Relaxed structures: Pnma MoO3(100) on Pm-3m LaAlO3(110)

3 cells of MoO3(100) on 2 of LaAlO3(110), with [001] along [001]; the film is strained by −3.2% and −3.5% in the plane and +4.8% along its normal. The learned potential PET-MAD placed the film on the substrate, for up to three pairs of terminations. DFT then relaxed up to 6 Å on each side of the interface, with the rest of the substrate held and the rest of the film rigid, and the same atoms of each slab alone.

The strained slab of Pnma MoO3(100) alone (18 Mo and 54 O atoms), relaxed in r2SCAN+rVV10:
72
Lattice="3.7748 0 0 0 10.6769 0 0 0 34.56" pbc="T T F"
O 3.739 1.926 6.904
O 3.739 5.485 6.904
O 3.739 9.044 6.904
Mo 3.64 1.927 8.566
Mo 3.64 5.486 8.566
Mo 3.64 9.045 8.566
O 1.901 1.928 8.854
O 1.901 5.487 8.853
O 1.901 9.046 8.854
O 0.127 0.148 9.182
O 0.127 3.708 9.182
O 0.127 7.266 9.182
O 0.043 1.925 11.088
O 0.043 5.484 11.088
O 0.043 9.043 11.087
O 2.045 0.146 11.408
O 2.045 3.705 11.408
O 2.045 7.264 11.408
Mo 0.31 0.146 11.698
Mo 0.31 3.705 11.698
Mo 0.31 7.263 11.698
O 0.207 0.145 13.364
O 0.207 3.704 13.364
O 0.207 7.263 13.364
O 2.091 1.93 14.058
O 2.091 5.489 14.058
O 2.091 9.048 14.058
Mo 2.196 1.905 15.727
Mo 2.196 5.464 15.727
Mo 2.196 9.023 15.727
O 0.155 1.85 16.011
O 0.155 5.409 16.011
O 0.155 8.968 16.011
O 1.94 0.107 16.334
O 1.94 3.666 16.334
O 1.94 7.225 16.334
O 1.978 1.899 18.218
O 1.978 5.457 18.218
O 1.978 9.016 18.218
O 3.757 0.147 18.546
O 3.757 3.706 18.546
O 3.757 7.265 18.546
Mo 1.716 0.109 18.826
Mo 1.716 3.668 18.826
Mo 1.716 7.227 18.826
O 1.824 0.094 20.495
O 1.824 3.653 20.495
O 1.824 7.212 20.495
O 3.708 1.872 21.199
O 3.708 5.431 21.199
O 3.708 8.99 21.199
Mo 3.616 1.874 22.866
Mo 3.616 5.433 22.866
Mo 3.616 8.992 22.866
O 1.882 1.873 23.168
O 1.882 5.432 23.168
O 1.882 8.991 23.168
O 0.09 0.095 23.484
O 0.09 3.654 23.484
O 0.09 7.212 23.484
O 0.026 1.876 25.474
O 0.026 5.435 25.474
O 0.026 8.994 25.474
O 2.011 0.095 25.795
O 2.011 3.654 25.795
O 2.011 7.213 25.795
Mo 0.27 0.099 26.09
Mo 0.27 3.658 26.09
Mo 0.27 7.217 26.09
O 0.178 0.097 27.752
O 0.178 3.656 27.752
O 0.178 7.215 27.752
